Relaxed structures from a DFT study of CH2NCH adsorbed on Ni/Si-terminated NiSi(111)

They can include metastable forms and reference structures, such as a clean host or a free molecule. Learned potentials proposed many of the starting structures, and made any amorphous part.

A slab (C2H3NNi42Si48), relaxed in rev-vdW-DF2 with the first 51 atoms held:
96
Lattice="12.2077 0 0 -3.6401 9.4845 0 0 0 25" pbc="T T F"
Si 10.925 0.632 6
Si 5.643 3.794 6
Si 0.36 6.955 6
Ni 10.224 2.833 6.214
Ni 4.942 5.995 6.214
Ni -0.341 9.156 6.214
Si 5.426 0.475 6.349
Si 0.144 3.637 6.349
Si 7.069 6.798 6.349
Si 1.746 1.488 6.425
Si 8.671 4.65 6.425
Si 3.389 7.811 6.425
Ni 3.874 2.291 6.56
Ni -1.409 5.453 6.56
Ni 5.516 8.614 6.56
Si 8.455 1.331 6.774
Si 3.172 4.492 6.774
Si -2.11 7.654 6.774
Ni 6.365 2.25 7.511
Ni 1.083 5.412 7.511
Ni 8.008 8.573 7.511
Ni -0.119 1.743 7.78
Ni 6.806 4.905 7.78
Ni 1.523 8.066 7.78
Si 9.998 2.662 8.517
Si 4.716 5.824 8.517
Si -0.567 8.985 8.517
Ni 2.372 1.702 8.731
Ni 9.297 4.863 8.731
Ni 4.015 8.025 8.731
Si 6.102 0.357 8.942
Si 4.499 2.505 8.866
Si 0.82 3.518 8.942
Si -0.783 5.667 8.866
Si 7.745 6.68 8.942
Si 6.142 8.828 8.866
Ni 8.229 1.16 9.077
Ni 2.947 4.321 9.077
Ni -2.336 7.483 9.077
Si 0.603 0.2 9.291
Si 7.528 3.361 9.291
Si 2.246 6.522 9.291
Ni 10.721 1.119 10.028
Ni 5.438 4.28 10.028
Ni 0.156 7.441 10.028
Ni 4.236 0.612 10.296
Ni -1.046 3.773 10.296
Ni 5.879 6.934 10.296
Si 2.147 1.531 11.033
Si 9.072 4.692 11.033
Si 3.789 7.854 11.033
Ni 6.715 0.57 11.233
Ni 1.43 3.723 11.258
Ni 8.344 6.869 11.289
Si 8.846 1.351 11.396
Si 3.574 4.489 11.41
Si -0.095 5.542 11.444
Si -1.71 7.679 11.403
Si 5.184 2.375 11.499
Si 6.809 8.7 11.462
Ni 0.381 0.004 11.584
Ni 7.325 3.205 11.632
Ni 2.03 6.326 11.577
Si -0.302 2.219 11.76
Si 6.561 5.388 11.833
Si 1.322 8.546 11.786
Ni 9.788 3.105 12.526
Ni 4.445 6.286 12.54
Ni -0.782 9.469 12.539
Ni -1.977 5.772 12.754
Ni 4.912 8.937 12.805
Ni 3.291 2.612 12.864
Si 6.54 0.254 13.62
Ni 5.753 2.527 13.739
Si 1.226 3.436 13.669
Ni 0.417 5.663 13.688
Si 8.3 6.661 13.746
Ni 7.374 8.81 13.716
Si 0.951 0.001 13.938
Ni -0.483 1.823 13.925
Si 2.543 6.348 13.939
Si 9.529 1.181 13.978
Ni 6.271 5.126 14.045
Si -1.052 7.544 13.987
Ni 1.14 8.178 13.979
Si 7.928 2.98 14.123
Si 4.159 4.385 14.067
Si 4.206 0.911 14.236
Si -1.19 4.106 14.238
Si 5.771 7.3 14.161
C 7.878 5.371 15.158
N 8.551 4.146 15.311
C 9.904 4.133 15.853
H 7.814 5.965 16.089
H 10.084 3.24 16.468
H 10.082 5.038 16.455

A slab (C2H3NNi42Si48), relaxed in rev-vdW-DF2 with the first 51 atoms held:
96
Lattice="12.2077 0 0 -3.6401 9.4845 0 0 0 25" pbc="T T F"
Si 10.925 0.632 6
Si 5.643 3.794 6
Si 0.36 6.955 6
Ni 10.224 2.833 6.214
Ni 4.942 5.995 6.214
Ni -0.341 9.156 6.214
Si 5.426 0.475 6.349
Si 0.144 3.637 6.349
Si 7.069 6.798 6.349
Si 1.746 1.488 6.425
Si 8.671 4.65 6.425
Si 3.389 7.811 6.425
Ni 3.874 2.291 6.56
Ni -1.409 5.453 6.56
Ni 5.516 8.614 6.56
Si 8.455 1.331 6.774
Si 3.172 4.492 6.774
Si -2.11 7.654 6.774
Ni 6.365 2.25 7.511
Ni 1.083 5.412 7.511
Ni 8.008 8.573 7.511
Ni -0.119 1.743 7.78
Ni 6.806 4.905 7.78
Ni 1.523 8.066 7.78
Si 9.998 2.662 8.517
Si 4.716 5.824 8.517
Si -0.567 8.985 8.517
Ni 2.372 1.702 8.731
Ni 9.297 4.863 8.731
Ni 4.015 8.025 8.731
Si 6.102 0.357 8.942
Si 4.499 2.505 8.866
Si 0.82 3.518 8.942
Si -0.783 5.667 8.866
Si 7.745 6.68 8.942
Si 6.142 8.828 8.866
Ni 8.229 1.16 9.077
Ni 2.947 4.321 9.077
Ni -2.336 7.483 9.077
Si 0.603 0.2 9.291
Si 7.528 3.361 9.291
Si 2.246 6.522 9.291
Ni 10.721 1.119 10.028
Ni 5.438 4.28 10.028
Ni 0.156 7.441 10.028
Ni 4.236 0.612 10.296
Ni -1.046 3.773 10.296
Ni 5.879 6.934 10.296
Si 2.147 1.531 11.033
Si 9.072 4.692 11.033
Si 3.789 7.854 11.033
Ni 6.715 0.55 11.224
Ni 8.362 6.863 11.235
Ni 1.446 3.745 11.251
Si 8.841 1.302 11.416
Si 3.587 4.51 11.419
Si -1.711 7.654 11.417
Si 5.177 2.362 11.484
Si -0.114 5.542 11.482
Si 6.803 8.675 11.509
Ni 7.318 3.155 11.575
Ni 2.015 6.327 11.596
Ni -3.258 9.483 11.586
Si -0.256 2.222 11.705
Si 6.578 5.389 11.79
Si 1.336 8.551 11.796
Ni 9.776 3.083 12.463
Ni -0.778 9.438 12.531
Ni 4.465 6.31 12.561
Ni 3.309 2.605 12.853
Ni -2.013 5.745 12.854
Ni 4.933 8.98 12.932
Si 8.165 6.561 13.634
Si 6.554 0.297 13.652
Ni 5.752 2.531 13.712
Si 1.286 3.399 13.665
Ni 7.382 8.807 13.748
Ni -0.37 1.759 13.843
Ni 0.394 5.597 13.761
Si 7.853 3.408 13.906
Si 9.639 1.232 14.031
Ni 6.352 5.077 13.989
Si 2.54 6.324 13.958
Si -1.043 7.516 14.018
Ni 1.148 8.156 13.981
Si -2.67 9.393 13.952
Si -1.155 3.953 14.128
Si 4.187 4.392 14.052
Si 4.217 0.896 14.226
Si 5.806 7.261 14.269
C 8.924 2.571 15.315
N 9.995 3.483 15.665
H 8.358 2.242 16.2
C 10.178 3.955 16.856
H -1.215 4.662 17.02
H 9.532 3.65 17.682

A slab (C2H3NNi42Si48), relaxed in rev-vdW-DF2 with the first 51 atoms held:
96
Lattice="12.2077 0 0 -3.6401 9.4845 0 0 0 25" pbc="T T F"
Si 10.925 0.632 6
Si 5.643 3.794 6
Si 0.36 6.955 6
Ni 10.224 2.833 6.214
Ni 4.942 5.995 6.214
Ni -0.341 9.156 6.214
Si 5.426 0.475 6.349
Si 0.144 3.637 6.349
Si 7.069 6.798 6.349
Si 1.746 1.488 6.425
Si 8.671 4.65 6.425
Si 3.389 7.811 6.425
Ni 3.874 2.291 6.56
Ni -1.409 5.453 6.56
Ni 5.516 8.614 6.56
Si 8.455 1.331 6.774
Si 3.172 4.492 6.774
Si -2.11 7.654 6.774
Ni 6.365 2.25 7.511
Ni 1.083 5.412 7.511
Ni 8.008 8.573 7.511
Ni -0.119 1.743 7.78
Ni 6.806 4.905 7.78
Ni 1.523 8.066 7.78
Si 9.998 2.662 8.517
Si 4.716 5.824 8.517
Si -0.567 8.985 8.517
Ni 2.372 1.702 8.731
Ni 9.297 4.863 8.731
Ni 4.015 8.025 8.731
Si 6.102 0.357 8.942
Si 4.499 2.505 8.866
Si 0.82 3.518 8.942
Si -0.783 5.667 8.866
Si 7.745 6.68 8.942
Si 6.142 8.828 8.866
Ni 8.229 1.16 9.077
Ni 2.947 4.321 9.077
Ni -2.336 7.483 9.077
Si 0.603 0.2 9.291
Si 7.528 3.361 9.291
Si 2.246 6.522 9.291
Ni 10.721 1.119 10.028
Ni 5.438 4.28 10.028
Ni 0.156 7.441 10.028
Ni 4.236 0.612 10.296
Ni -1.046 3.773 10.296
Ni 5.879 6.934 10.296
Si 2.147 1.531 11.033
Si 9.072 4.692 11.033
Si 3.789 7.854 11.033
Ni 6.725 0.542 11.214
Ni 8.382 6.888 11.203
Si 8.853 1.302 11.427
Si 5.195 2.372 11.448
Ni 1.414 3.733 11.373
Si 3.546 4.526 11.407
Si -1.698 7.656 11.405
Si -0.064 5.549 11.5
Si 6.795 8.678 11.513
Ni 7.316 3.163 11.575
Ni -3.265 9.481 11.576
Ni 2.068 6.378 11.665
Si -0.341 2.195 11.781
Si 6.656 5.391 11.765
Si 1.292 8.562 11.767
Ni 9.753 3.105 12.512
Ni 4.541 6.279 12.524
Ni -0.833 9.444 12.539
Ni 3.318 2.578 12.78
Ni -1.978 5.758 12.81
Ni 4.876 8.865 12.957
Si 6.505 0.358 13.586
Si 8.245 6.589 13.599
Ni 5.709 2.523 13.724
Ni 0.495 5.652 13.749
Ni 7.369 8.837 13.723
Si 1.353 3.151 13.832
Si 0.931 0.029 13.946
Si 4.28 4.346 13.927
Ni 1.04 8.29 13.932
Ni -0.518 1.825 13.987
Si 7.862 3.154 13.963
Ni 6.466 4.995 13.951
Si 3.029 7.279 13.961
Si 9.487 1.236 14.058
Si -1.069 4.039 14.086
Si -1.065 7.503 14.05
Si 4.108 0.971 14.251
Si 5.957 7.177 14.265
C 1.772 4.493 15.051
N 3.084 4.937 15.136
C 3.255 6.294 15.644
H 1.188 4.664 15.969
H 4.238 6.421 16.12
H 2.456 6.545 16.356
